Relaxed surfaces of SiC (P3m1)

Miller indices refer to the conventional cell with roughly a = 3.1 Å, c = 25.2 Å. A slab's termination, or an adsorbate's site, needn't be the most stable one. Unless it was free, the lattice is the bulk crystal's, which may come from another functional.

A (11-20) slab with O added as an adsorbate (50 C, 1 O and 50 Si atoms), relaxed in HSE06+D4 with the first 60 atoms held:
101
Lattice="5.3313 0 0 0 25.182 0 0 0 19.8761" pbc="T T F"
C 0.007 1.835 5.589
C 5.325 6.879 5.58
C 0.006 11.918 5.58
C 0.002 16.97 5.604
C 3.548 19.465 5.589
C 3.553 24.522 5.604
C 1.747 4.33 5.667
C 3.582 9.372 5.667
C 1.749 14.415 5.668
C 1.809 21.964 5.668
Si 5.134 0.102 5.841
Si 0.179 5.14 5.813
Si 5.152 10.18 5.813
Si 0.182 15.227 5.828
Si 3.752 17.732 5.84
Si 3.374 22.779 5.828
Si 1.586 2.596 5.852
Si 3.747 7.64 5.857
Si 1.583 12.682 5.857
Si 1.971 20.229 5.851
C 2.688 1.859 7.136
Si 4.455 2.5 7.086
C 4.438 4.386 7.126
Si 2.675 5.008 7.11
C 2.643 6.891 7.134
Si 0.877 7.535 7.084
C 0.892 9.422 7.125
Si 2.654 10.048 7.11
C 2.687 11.93 7.133
Si 4.454 12.572 7.085
C 4.441 14.458 7.128
Si 2.683 15.086 7.112
C 2.664 16.965 7.128
Si 0.902 17.612 7.093
C 0.868 19.489 7.134
Si 4.431 20.128 7.086
C 4.447 22.013 7.129
Si 0.874 22.638 7.112
C 0.892 24.517 7.128
Si 2.655 25.164 7.094
C 5.321 1.891 8.688
Si 1.779 2.512 8.688
C 1.807 4.409 8.688
Si 0.022 5.035 8.688
C 0.011 6.929 8.688
Si 3.551 7.549 8.688
C 3.522 9.447 8.688
Si 5.307 10.072 8.688
C 5.319 11.965 8.688
Si 1.78 12.586 8.688
C 1.813 14.482 8.688
Si 0.031 15.11 8.688
C 0.035 17.003 8.688
Si 3.579 17.626 8.688
C 3.566 19.519 8.688
Si 1.776 20.14 8.688
C 1.744 22.035 8.688
Si 3.526 22.663 8.688
C 3.522 24.555 8.688
Si 5.308 25.179 8.688
C 2.691 1.855 10.23
C 4.432 4.384 10.236
Si 2.677 5.011 10.249
C 2.643 6.889 10.229
C 0.899 9.42 10.236
C 2.688 11.928 10.23
C 4.436 14.457 10.234
Si 2.683 15.086 10.247
C 2.662 16.961 10.233
C 0.855 19.486 10.211
C 4.446 22.002 10.236
Si 0.859 22.645 10.205
C 0.894 24.52 10.23
Si 4.451 2.504 10.271
Si 0.883 7.538 10.273
Si 2.654 10.049 10.25
Si 4.449 12.575 10.274
Si 0.903 17.614 10.259
Si 4.423 20.109 10.288
Si 2.654 25.162 10.265
Si 5.139 0.118 11.497
Si 1.58 2.606 11.487
Si 0.181 5.146 11.526
Si 3.757 7.645 11.482
Si 5.15 10.184 11.526
Si 1.574 12.686 11.483
Si 0.187 15.232 11.513
Si 3.755 17.728 11.511
Si 3.431 22.781 11.545
Si 1.9 20.134 11.587
C 1.831 21.956 11.638
C 1.744 4.331 11.683
C 3.588 9.37 11.683
C 1.745 14.412 11.682
C 0.005 16.968 11.741
C 3.569 24.52 11.748
C 0.01 1.84 11.759
C 5.326 6.877 11.766
C 0.006 11.915 11.766
C 3.526 19.447 11.755
O 1.185 21.176 12.693

A (11-20) slab with S added as an adsorbate (50 C, 1 S and 50 Si atoms), relaxed in HSE06+D4 with the first 60 atoms held:
101
Lattice="5.3313 0 0 0 25.182 0 0 0 19.8761" pbc="T T F"
C 0.007 1.835 5.589
C 5.325 6.879 5.58
C 0.006 11.918 5.58
C 0.002 16.97 5.604
C 3.548 19.465 5.589
C 3.553 24.522 5.604
C 1.747 4.33 5.667
C 3.582 9.372 5.667
C 1.749 14.415 5.668
C 1.809 21.964 5.668
Si 5.134 0.102 5.841
Si 0.179 5.14 5.813
Si 5.152 10.18 5.813
Si 0.182 15.227 5.828
Si 3.752 17.732 5.84
Si 3.374 22.779 5.828
Si 1.586 2.596 5.852
Si 3.747 7.64 5.857
Si 1.583 12.682 5.857
Si 1.971 20.229 5.851
C 2.688 1.859 7.136
Si 4.455 2.5 7.086
C 4.438 4.386 7.126
Si 2.675 5.008 7.11
C 2.643 6.891 7.134
Si 0.877 7.535 7.084
C 0.892 9.422 7.125
Si 2.654 10.048 7.11
C 2.687 11.93 7.133
Si 4.454 12.572 7.085
C 4.441 14.458 7.128
Si 2.683 15.086 7.112
C 2.664 16.965 7.128
Si 0.902 17.612 7.093
C 0.868 19.489 7.134
Si 4.431 20.128 7.086
C 4.447 22.013 7.129
Si 0.874 22.638 7.112
C 0.892 24.517 7.128
Si 2.655 25.164 7.094
C 5.321 1.891 8.688
Si 1.779 2.512 8.688
C 1.807 4.409 8.688
Si 0.022 5.035 8.688
C 0.011 6.929 8.688
Si 3.551 7.549 8.688
C 3.522 9.447 8.688
Si 5.307 10.072 8.688
C 5.319 11.965 8.688
Si 1.78 12.586 8.688
C 1.813 14.482 8.688
Si 0.031 15.11 8.688
C 0.035 17.003 8.688
Si 3.579 17.626 8.688
C 3.566 19.519 8.688
Si 1.776 20.14 8.688
C 1.744 22.035 8.688
Si 3.526 22.663 8.688
C 3.522 24.555 8.688
Si 5.308 25.179 8.688
Si 2.65 0.016 10.183
C 2.682 1.861 10.199
C 4.44 4.382 10.227
C 2.645 6.878 10.229
C 0.902 9.416 10.236
C 2.687 11.927 10.233
C 4.432 14.461 10.234
C 2.656 16.971 10.236
C 0.857 19.503 10.232
Si 0.875 22.656 10.245
C 0.878 24.518 10.213
Si 4.443 2.503 10.263
Si 2.68 4.987 10.268
Si 0.887 7.524 10.278
Si 2.657 10.038 10.256
Si 4.448 12.571 10.274
Si 2.678 15.086 10.25
Si 0.897 17.619 10.266
Si 4.424 20.144 10.277
C 4.438 22.052 10.253
Si 0.212 5.099 11.534
Si 3.77 7.619 11.481
Si 5.152 10.173 11.525
Si 1.568 12.684 11.481
Si 0.178 15.232 11.513
Si 3.751 17.74 11.502
Si 1.969 20.239 11.494
Si 1.63 2.513 11.596
Si 3.346 22.768 11.551
Si 0.058 0.137 11.695
C 5.298 1.886 11.741
C 1.773 4.282 11.709
C 3.597 9.353 11.684
C 1.737 14.417 11.685
C 5.324 16.975 11.744
C 1.787 21.973 11.709
C 0.007 6.846 11.761
C 0.004 11.913 11.765
C 3.539 19.475 11.761
C 3.531 24.576 11.829
S 2.255 0.2 12.907

A (11-20) slab (50 C and 50 Si atoms), relaxed in RPBE:
100
Lattice="5.3871 0 0 0 25.4417 0 0 0 19.9405" pbc="T T F"
C 2.69 1.857 6.827
C 2.695 6.953 6.817
C 2.688 12.044 6.817
C 2.702 17.148 6.844
C 0.905 19.668 6.827
C 0.893 24.778 6.844
C 4.455 4.373 6.915
C 0.925 9.468 6.915
C 4.457 14.563 6.916
C 4.528 22.19 6.916
Si 2.488 0.107 7.106
Si 4.282 2.625 7.119
Si 2.874 5.197 7.077
Si 1.104 7.721 7.124
Si 2.508 10.289 7.076
Si 4.277 12.815 7.124
Si 2.877 15.388 7.093
Si 1.106 17.918 7.106
Si 4.702 20.439 7.119
Si 0.719 23.018 7.093
Si 3.578 7.611 8.349
Si 1.805 12.699 8.349
C 0.022 1.877 8.402
Si 1.807 2.524 8.351
C 1.784 4.43 8.392
Si 0.004 5.058 8.377
C 5.362 6.96 8.399
C 3.598 9.518 8.391
Si 5.378 10.149 8.377
C 0.02 12.051 8.398
C 1.787 14.605 8.394
Si 0.011 15.239 8.379
C 5.384 17.137 8.393
Si 3.604 17.791 8.359
C 3.574 19.689 8.4
Si 1.787 20.333 8.351
C 1.809 22.237 8.395
Si 3.586 22.869 8.379
C 3.599 24.768 8.392
Si 5.379 25.421 8.36
C 2.68 1.911 9.97
Si 4.488 2.537 9.97
C 4.516 4.454 9.97
Si 2.714 5.087 9.97
C 2.705 7 9.97
Si 0.895 7.626 9.97
C 0.865 9.543 9.97
Si 2.668 10.175 9.97
C 2.678 12.088 9.97
Si 4.488 12.715 9.97
C 4.522 14.629 9.97
Si 2.722 15.265 9.97
C 2.73 17.178 9.97
Si 0.925 17.807 9.97
C 0.915 19.721 9.97
Si 4.493 20.347 9.97
C 4.462 22.261 9.97
Si 0.874 22.897 9.97
C 0.866 24.808 9.97
Si 2.671 25.438 9.97
C 0.022 1.877 11.539
C 1.784 4.43 11.549
C 5.362 6.96 11.542
C 3.598 9.518 11.55
C 0.02 12.051 11.543
C 1.787 14.605 11.546
C 5.384 17.137 11.548
C 3.574 19.689 11.541
C 1.809 22.237 11.546
C 3.599 24.768 11.548
Si 1.807 2.524 11.59
Si 0.004 5.058 11.564
Si 3.578 7.611 11.592
Si 5.378 10.149 11.564
Si 1.805 12.699 11.591
Si 0.011 15.239 11.561
Si 3.604 17.791 11.581
Si 1.787 20.333 11.59
Si 3.586 22.869 11.562
Si 5.379 25.421 11.581
Si 2.488 0.107 12.834
Si 4.282 2.625 12.821
Si 1.104 7.721 12.816
Si 4.277 12.815 12.816
Si 2.877 15.388 12.847
Si 1.106 17.918 12.834
Si 4.702 20.439 12.822
Si 0.719 23.018 12.847
Si 2.874 5.197 12.864
Si 2.508 10.289 12.864
C 4.455 4.373 13.025
C 0.925 9.468 13.026
C 4.457 14.563 13.025
C 4.528 22.19 13.024
C 2.69 1.857 13.113
C 2.695 6.953 13.124
C 2.688 12.044 13.124
C 2.702 17.148 13.096
C 0.905 19.668 13.114
C 0.893 24.778 13.096

A (11-20) slab with H added as an adsorbate (50 C, 1 H and 50 Si atoms, net moment 0.4 μB), relaxed in RPBE with the first 60 atoms held:
101
Lattice="5.3871 0 0 0 25.4417 0 0 0 19.9405" pbc="T T F"
C 2.69 1.857 5.577
C 2.695 6.953 5.567
C 2.688 12.044 5.567
C 2.702 17.148 5.594
C 0.905 19.668 5.577
C 0.893 24.778 5.594
C 4.455 4.373 5.665
C 0.925 9.468 5.665
C 4.457 14.563 5.666
C 4.528 22.19 5.666
Si 2.874 5.197 5.827
Si 2.508 10.289 5.826
Si 2.877 15.388 5.843
Si 0.719 23.018 5.843
Si 2.488 0.107 5.856
Si 4.282 2.625 5.869
Si 1.104 7.721 5.874
Si 4.277 12.815 5.874
Si 1.106 17.918 5.856
Si 4.702 20.439 5.869
Si 1.807 2.524 7.101
C 1.784 4.43 7.142
Si 0.004 5.058 7.127
C 5.362 6.96 7.149
Si 3.578 7.611 7.099
C 3.598 9.518 7.141
Si 5.378 10.149 7.127
C 0.02 12.051 7.148
Si 1.805 12.699 7.099
C 1.787 14.605 7.144
Si 0.011 15.239 7.129
C 5.384 17.137 7.143
Si 3.604 17.791 7.109
C 3.574 19.689 7.15
Si 1.787 20.333 7.101
C 1.809 22.237 7.145
Si 3.586 22.869 7.129
C 3.599 24.768 7.142
Si 5.379 25.421 7.11
C 0.022 1.877 7.152
C 2.68 1.911 8.72
Si 4.488 2.537 8.72
C 4.516 4.454 8.72
Si 2.714 5.087 8.72
C 2.705 7 8.72
Si 0.895 7.626 8.72
C 0.865 9.543 8.72
Si 2.668 10.175 8.72
C 2.678 12.088 8.72
Si 4.488 12.715 8.72
C 4.522 14.629 8.72
Si 2.722 15.265 8.72
C 2.73 17.178 8.72
Si 0.925 17.807 8.72
C 0.915 19.721 8.72
Si 4.493 20.347 8.72
C 4.462 22.261 8.72
Si 0.874 22.897 8.72
C 0.866 24.808 8.72
Si 2.671 25.438 8.72
C 0.024 1.882 10.289
Si 1.81 2.527 10.34
C 1.785 4.434 10.299
Si 0.004 5.062 10.314
C 5.363 6.966 10.292
Si 3.577 7.615 10.342
C 3.6 9.526 10.3
Si 5.383 10.153 10.313
C 0.03 12.058 10.287
Si 1.817 12.702 10.333
C 1.793 14.622 10.277
Si 0.002 15.232 10.312
C 0.004 17.138 10.284
Si 3.607 17.79 10.273
C 3.574 19.683 10.308
Si 1.779 20.333 10.344
C 1.813 22.238 10.296
Si 3.587 22.882 10.309
C 3.599 24.777 10.294
Si 5.382 25.427 10.33
Si 2.493 0.116 11.586
Si 4.285 2.632 11.572
Si 2.876 5.203 11.612
Si 1.104 7.727 11.569
Si 2.51 10.298 11.613
Si 4.316 12.801 11.597
Si 2.88 15.287 11.627
Si 1.024 17.935 11.623
Si 4.705 20.472 11.578
Si 0.719 23.037 11.589
C 4.458 4.382 11.778
C 0.927 9.477 11.778
C 4.501 14.56 11.801
C 4.525 22.219 11.776
C 0.897 24.791 11.848
C 2.694 1.866 11.865
C 2.695 6.959 11.874
C 2.703 12.059 11.866
C 2.66 17.109 11.878
C 0.899 19.69 11.89
H 3.189 17.496 12.762

A (11-20) slab with H added as an adsorbate (50 C, 1 H and 50 Si atoms, net moment 1 μB), relaxed in RPBE with the first 60 atoms held:
101
Lattice="5.3871 0 0 0 25.4417 0 0 0 19.9405" pbc="T T F"
C 2.69 1.857 5.577
C 2.695 6.953 5.567
C 2.688 12.044 5.567
C 2.702 17.148 5.594
C 0.905 19.668 5.577
C 0.893 24.778 5.594
C 4.455 4.373 5.665
C 0.925 9.468 5.665
C 4.457 14.563 5.666
C 4.528 22.19 5.666
Si 2.874 5.197 5.827
Si 2.508 10.289 5.826
Si 2.877 15.388 5.843
Si 0.719 23.018 5.843
Si 2.488 0.107 5.856
Si 4.282 2.625 5.869
Si 1.104 7.721 5.874
Si 4.277 12.815 5.874
Si 1.106 17.918 5.856
Si 4.702 20.439 5.869
Si 1.807 2.524 7.101
C 1.784 4.43 7.142
Si 0.004 5.058 7.127
C 5.362 6.96 7.149
Si 3.578 7.611 7.099
C 3.598 9.518 7.141
Si 5.378 10.149 7.127
C 0.02 12.051 7.148
Si 1.805 12.699 7.099
C 1.787 14.605 7.144
Si 0.011 15.239 7.129
C 5.384 17.137 7.143
Si 3.604 17.791 7.109
C 3.574 19.689 7.15
Si 1.787 20.333 7.101
C 1.809 22.237 7.145
Si 3.586 22.869 7.129
C 3.599 24.768 7.142
Si 5.379 25.421 7.11
C 0.022 1.877 7.152
C 2.68 1.911 8.72
Si 4.488 2.537 8.72
C 4.516 4.454 8.72
Si 2.714 5.087 8.72
C 2.705 7 8.72
Si 0.895 7.626 8.72
C 0.865 9.543 8.72
Si 2.668 10.175 8.72
C 2.678 12.088 8.72
Si 4.488 12.715 8.72
C 4.522 14.629 8.72
Si 2.722 15.265 8.72
C 2.73 17.178 8.72
Si 0.925 17.807 8.72
C 0.915 19.721 8.72
Si 4.493 20.347 8.72
C 4.462 22.261 8.72
Si 0.874 22.897 8.72
C 0.866 24.808 8.72
Si 2.671 25.438 8.72
C 0.022 1.875 10.292
Si 1.808 2.528 10.337
C 1.784 4.431 10.298
Si 0.005 5.063 10.312
C 5.362 6.962 10.291
Si 3.578 7.614 10.341
C 3.599 9.519 10.3
Si 5.378 10.154 10.313
C 0.02 12.054 10.293
Si 1.806 12.705 10.342
C 1.788 14.611 10.297
Si 0.012 15.247 10.31
C 5.386 17.144 10.292
Si 3.605 17.805 10.324
C 3.577 19.71 10.274
Si 1.779 20.309 10.337
C 1.794 22.222 10.287
Si 3.573 22.872 10.269
C 3.592 24.768 10.303
Si 5.379 25.418 10.331
Si 2.487 0.125 11.589
Si 4.284 2.633 11.57
Si 2.874 5.202 11.613
Si 1.104 7.725 11.566
Si 2.51 10.295 11.614
Si 4.279 12.822 11.567
Si 2.88 15.403 11.598
Si 1.107 17.932 11.585
Si 0.742 23.038 11.565
C 4.458 4.38 11.775
C 0.927 9.47 11.774
C 4.458 14.57 11.771
C 2.707 17.162 11.842
C 0.882 19.685 11.839
Si 4.574 20.323 11.769
C 4.497 22.227 11.824
C 2.691 1.869 11.865
C 2.695 6.955 11.874
C 2.69 12.048 11.874
C 0.896 24.784 11.869
H 4.006 22.631 12.724

A (11-20) slab with H added as an adsorbate (50 C, 1 H and 50 Si atoms, net moment 1 μB), relaxed in RPBE with the first 60 atoms held:
101
Lattice="5.3871 0 0 0 25.4417 0 0 0 19.9405" pbc="T T F"
C 2.69 1.857 5.577
C 2.695 6.953 5.567
C 2.688 12.044 5.567
C 2.702 17.148 5.594
C 0.905 19.668 5.577
C 0.893 24.778 5.594
C 4.455 4.373 5.665
C 0.925 9.468 5.665
C 4.457 14.563 5.666
C 4.528 22.19 5.666
Si 2.874 5.197 5.827
Si 2.508 10.289 5.826
Si 2.877 15.388 5.843
Si 0.719 23.018 5.843
Si 2.488 0.107 5.856
Si 4.282 2.625 5.869
Si 1.104 7.721 5.874
Si 4.277 12.815 5.874
Si 1.106 17.918 5.856
Si 4.702 20.439 5.869
Si 1.807 2.524 7.101
C 1.784 4.43 7.142
Si 0.004 5.058 7.127
C 5.362 6.96 7.149
Si 3.578 7.611 7.099
C 3.598 9.518 7.141
Si 5.378 10.149 7.127
C 0.02 12.051 7.148
Si 1.805 12.699 7.099
C 1.787 14.605 7.144
Si 0.011 15.239 7.129
C 5.384 17.137 7.143
Si 3.604 17.791 7.109
C 3.574 19.689 7.15
Si 1.787 20.333 7.101
C 1.809 22.237 7.145
Si 3.586 22.869 7.129
C 3.599 24.768 7.142
Si 5.379 25.421 7.11
C 0.022 1.877 7.152
C 2.68 1.911 8.72
Si 4.488 2.537 8.72
C 4.516 4.454 8.72
Si 2.714 5.087 8.72
C 2.705 7 8.72
Si 0.895 7.626 8.72
C 0.865 9.543 8.72
Si 2.668 10.175 8.72
C 2.678 12.088 8.72
Si 4.488 12.715 8.72
C 4.522 14.629 8.72
Si 2.722 15.265 8.72
C 2.73 17.178 8.72
Si 0.925 17.807 8.72
C 0.915 19.721 8.72
Si 4.493 20.347 8.72
C 4.462 22.261 8.72
Si 0.874 22.897 8.72
C 0.866 24.808 8.72
Si 2.671 25.438 8.72
C 0.028 1.875 10.277
Si 1.801 2.553 10.331
C 1.795 4.453 10.278
Si 0.009 5.05 10.318
C 5.364 6.966 10.286
Si 3.586 7.61 10.323
C 3.598 9.52 10.297
Si 5.374 10.159 10.311
C 0.021 12.057 10.291
Si 1.806 12.705 10.338
C 1.787 14.608 10.296
Si 0.011 15.242 10.31
C 5.384 17.139 10.297
Si 3.603 17.793 10.331
C 3.573 19.689 10.29
Si 1.787 20.334 10.339
C 1.809 22.237 10.295
Si 3.586 22.868 10.311
C 3.603 24.763 10.291
Si 5.38 25.428 10.326
Si 2.492 0.103 11.571
Si 4.317 2.63 11.588
Si 1.089 7.739 11.565
Si 2.51 10.3 11.606
Si 4.281 12.822 11.566
Si 2.876 15.392 11.598
Si 1.105 17.92 11.585
Si 4.7 20.44 11.573
Si 0.717 23.019 11.597
C 4.42 4.378 11.722
C 2.712 1.847 11.819
C 2.665 6.922 11.782
C 0.924 9.487 11.774
C 4.457 14.569 11.775
C 2.701 17.151 11.846
C 4.527 22.189 11.773
C 0.895 24.777 11.837
Si 2.718 5.068 11.891
C 2.691 12.053 11.871
C 0.904 19.668 11.863
H 1.983 4.613 13.108

A (11-20) slab with H added as an adsorbate (50 C, 1 H and 50 Si atoms, net moment 1 μB), relaxed in r2SCAN with the first 60 atoms held:
101
Lattice="5.3313 0 0 0 25.182 0 0 0 19.8761" pbc="T T F"
C 0.007 1.835 5.589
C 5.325 6.879 5.58
C 0.006 11.918 5.58
C 0.002 16.97 5.604
C 3.548 19.465 5.589
C 3.553 24.522 5.604
C 1.747 4.33 5.667
C 3.582 9.372 5.667
C 1.749 14.415 5.668
C 1.809 21.964 5.668
Si 5.134 0.102 5.841
Si 0.179 5.14 5.813
Si 5.152 10.18 5.813
Si 0.182 15.227 5.828
Si 3.752 17.732 5.84
Si 3.374 22.779 5.828
Si 1.586 2.596 5.852
Si 3.747 7.64 5.857
Si 1.583 12.682 5.857
Si 1.971 20.229 5.851
C 2.688 1.859 7.136
Si 4.455 2.5 7.086
C 4.438 4.386 7.126
Si 2.675 5.008 7.11
C 2.643 6.891 7.134
Si 0.877 7.535 7.084
C 0.892 9.422 7.125
Si 2.654 10.048 7.11
C 2.687 11.93 7.133
Si 4.454 12.572 7.085
C 4.441 14.458 7.128
Si 2.683 15.086 7.112
C 2.664 16.965 7.128
Si 0.902 17.612 7.093
C 0.868 19.489 7.134
Si 4.431 20.128 7.086
C 4.447 22.013 7.129
Si 0.874 22.638 7.112
C 0.892 24.517 7.128
Si 2.655 25.164 7.094
C 5.321 1.891 8.688
Si 1.779 2.512 8.688
C 1.807 4.409 8.688
Si 0.022 5.035 8.688
C 0.011 6.929 8.688
Si 3.551 7.549 8.688
C 3.522 9.447 8.688
Si 5.307 10.072 8.688
C 5.319 11.965 8.688
Si 1.78 12.586 8.688
C 1.813 14.482 8.688
Si 0.031 15.11 8.688
C 0.035 17.003 8.688
Si 3.579 17.626 8.688
C 3.566 19.519 8.688
Si 1.776 20.14 8.688
C 1.744 22.035 8.688
Si 3.526 22.663 8.688
C 3.522 24.555 8.688
Si 5.308 25.179 8.688
C 2.69 1.863 10.24
C 4.439 4.389 10.25
C 2.643 6.894 10.243
C 2.695 11.933 10.241
C 4.444 14.472 10.242
C 2.68 16.975 10.226
Si 0.916 17.619 10.225
C 4.447 22.012 10.243
C 0.893 24.525 10.244
Si 4.457 2.501 10.29
Si 2.676 5.009 10.266
Si 0.877 7.536 10.292
C 0.894 9.427 10.251
Si 2.657 10.047 10.265
Si 4.461 12.574 10.287
Si 2.68 15.107 10.257
C 0.867 19.488 10.259
Si 4.419 20.119 10.303
Si 0.871 22.644 10.263
Si 2.657 25.167 10.281
Si 5.137 0.106 11.533
Si 1.588 2.599 11.524
Si 3.748 7.642 11.519
Si 1.6 12.674 11.524
Si 1.989 20.257 11.533
Si 3.374 22.786 11.541
Si 0.181 5.141 11.562
Si 5.153 10.183 11.562
Si 0.19 15.164 11.553
C 1.75 4.334 11.712
C 3.583 9.376 11.712
C 1.774 14.411 11.723
Si 3.572 17.683 11.749
C 1.801 21.992 11.711
C 0.01 1.841 11.788
C 5.326 6.882 11.796
C 0.014 11.925 11.794
C 5.31 16.948 11.788
C 3.549 19.48 11.798
C 3.557 24.53 11.77
H 0.543 17.295 12.66

A (11-20) slab with H added as an adsorbate (50 C, 1 H and 50 Si atoms, net moment 1 μB), relaxed in r2SCAN with the first 60 atoms held:
101
Lattice="5.3313 0 0 0 25.182 0 0 0 19.8761" pbc="T T F"
C 0.007 1.835 5.589
C 5.325 6.879 5.58
C 0.006 11.918 5.58
C 0.002 16.97 5.604
C 3.548 19.465 5.589
C 3.553 24.522 5.604
C 1.747 4.33 5.667
C 3.582 9.372 5.667
C 1.749 14.415 5.668
C 1.809 21.964 5.668
Si 5.134 0.102 5.841
Si 0.179 5.14 5.813
Si 5.152 10.18 5.813
Si 0.182 15.227 5.828
Si 3.752 17.732 5.84
Si 3.374 22.779 5.828
Si 1.586 2.596 5.852
Si 3.747 7.64 5.857
Si 1.583 12.682 5.857
Si 1.971 20.229 5.851
C 2.688 1.859 7.136
Si 4.455 2.5 7.086
C 4.438 4.386 7.126
Si 2.675 5.008 7.11
C 2.643 6.891 7.134
Si 0.877 7.535 7.084
C 0.892 9.422 7.125
Si 2.654 10.048 7.11
C 2.687 11.93 7.133
Si 4.454 12.572 7.085
C 4.441 14.458 7.128
Si 2.683 15.086 7.112
C 2.664 16.965 7.128
Si 0.902 17.612 7.093
C 0.868 19.489 7.134
Si 4.431 20.128 7.086
C 4.447 22.013 7.129
Si 0.874 22.638 7.112
C 0.892 24.517 7.128
Si 2.655 25.164 7.094
C 5.321 1.891 8.688
Si 1.779 2.512 8.688
C 1.807 4.409 8.688
Si 0.022 5.035 8.688
C 0.011 6.929 8.688
Si 3.551 7.549 8.688
C 3.522 9.447 8.688
Si 5.307 10.072 8.688
C 5.319 11.965 8.688
Si 1.78 12.586 8.688
C 1.813 14.482 8.688
Si 0.031 15.11 8.688
C 0.035 17.003 8.688
Si 3.579 17.626 8.688
C 3.566 19.519 8.688
Si 1.776 20.14 8.688
C 1.744 22.035 8.688
Si 3.526 22.663 8.688
C 3.522 24.555 8.688
Si 5.308 25.179 8.688
C 2.689 1.856 10.243
C 4.437 4.386 10.25
C 2.643 6.891 10.242
C 2.687 11.932 10.244
C 4.442 14.463 10.249
C 2.667 16.973 10.244
C 0.871 19.512 10.223
C 4.434 21.998 10.239
Si 0.863 22.636 10.221
Si 4.455 2.504 10.288
Si 2.676 5.013 10.265
Si 0.878 7.538 10.292
C 0.893 9.423 10.251
Si 2.654 10.052 10.266
Si 4.454 12.579 10.293
Si 2.684 15.095 10.263
Si 0.904 17.63 10.274
Si 4.423 20.102 10.289
C 0.885 24.515 10.253
Si 2.653 25.161 10.282
Si 5.132 0.116 11.537
Si 1.588 2.603 11.523
Si 3.747 7.644 11.519
Si 1.583 12.69 11.519
Si 0.185 15.244 11.547
Si 3.753 17.751 11.538
Si 3.397 22.79 11.517
Si 0.179 5.145 11.562
Si 5.153 10.185 11.562
C 1.749 4.333 11.708
C 3.583 9.373 11.708
C 1.749 14.421 11.704
Si 1.831 20.107 11.739
C 0.008 1.844 11.788
C 5.325 6.88 11.796
C 0.008 11.921 11.796
C 0.007 16.985 11.765
C 3.524 19.485 11.764
C 1.777 22.002 11.758
C 3.556 24.522 11.791
H 1.281 22.421 12.639

A (11-20) slab with H added as an adsorbate (50 C, 1 H and 50 Si atoms, net moment 1 μB), relaxed in r2SCAN with the first 60 atoms held:
101
Lattice="5.3313 0 0 0 25.182 0 0 0 19.8761" pbc="T T F"
C 0.007 1.835 5.589
C 5.325 6.879 5.58
C 0.006 11.918 5.58
C 0.002 16.97 5.604
C 3.548 19.465 5.589
C 3.553 24.522 5.604
C 1.747 4.33 5.667
C 3.582 9.372 5.667
C 1.749 14.415 5.668
C 1.809 21.964 5.668
Si 5.134 0.102 5.841
Si 0.179 5.14 5.813
Si 5.152 10.18 5.813
Si 0.182 15.227 5.828
Si 3.752 17.732 5.84
Si 3.374 22.779 5.828
Si 1.586 2.596 5.852
Si 3.747 7.64 5.857
Si 1.583 12.682 5.857
Si 1.971 20.229 5.851
C 2.688 1.859 7.136
Si 4.455 2.5 7.086
C 4.438 4.386 7.126
Si 2.675 5.008 7.11
C 2.643 6.891 7.134
Si 0.877 7.535 7.084
C 0.892 9.422 7.125
Si 2.654 10.048 7.11
C 2.687 11.93 7.133
Si 4.454 12.572 7.085
C 4.441 14.458 7.128
Si 2.683 15.086 7.112
C 2.664 16.965 7.128
Si 0.902 17.612 7.093
C 0.868 19.489 7.134
Si 4.431 20.128 7.086
C 4.447 22.013 7.129
Si 0.874 22.638 7.112
C 0.892 24.517 7.128
Si 2.655 25.164 7.094
C 5.321 1.891 8.688
Si 1.779 2.512 8.688
C 1.807 4.409 8.688
Si 0.022 5.035 8.688
C 0.011 6.929 8.688
Si 3.551 7.549 8.688
C 3.522 9.447 8.688
Si 5.307 10.072 8.688
C 5.319 11.965 8.688
Si 1.78 12.586 8.688
C 1.813 14.482 8.688
Si 0.031 15.11 8.688
C 0.035 17.003 8.688
Si 3.579 17.626 8.688
C 3.566 19.519 8.688
Si 1.776 20.14 8.688
C 1.744 22.035 8.688
Si 3.526 22.663 8.688
C 3.522 24.555 8.688
Si 5.308 25.179 8.688
C 2.698 1.861 10.229
C 4.45 4.412 10.231
C 2.643 6.885 10.232
Si 0.895 7.529 10.241
C 2.688 11.932 10.244
C 4.441 14.459 10.248
C 2.664 16.965 10.248
C 0.868 19.489 10.242
C 4.447 22.013 10.248
C 0.894 24.518 10.245
Si 4.46 2.517 10.287
Si 2.673 4.977 10.278
C 0.895 9.417 10.256
Si 2.653 10.055 10.263
Si 4.454 12.578 10.288
Si 2.683 15.09 10.262
Si 0.902 17.615 10.282
Si 4.432 20.132 10.291
Si 0.874 22.643 10.264
Si 2.656 25.171 10.28
Si 5.139 0.114 11.532
Si 1.625 2.6 11.546
Si 3.701 7.65 11.514
Si 1.586 12.689 11.52
Si 0.181 15.233 11.548
Si 3.751 17.736 11.536
Si 1.97 20.234 11.526
Si 3.376 22.789 11.548
Si 5.155 10.193 11.555
C 1.751 4.332 11.7
C 5.273 6.805 11.667
C 3.587 9.379 11.713
C 1.749 14.418 11.706
C 1.811 21.967 11.705
C 0.029 1.84 11.765
Si 0.05 4.954 11.839
C 0.008 11.924 11.795
C 0.001 16.971 11.772
C 3.547 19.466 11.787
C 3.556 24.528 11.769
H 4.631 4.543 13.041
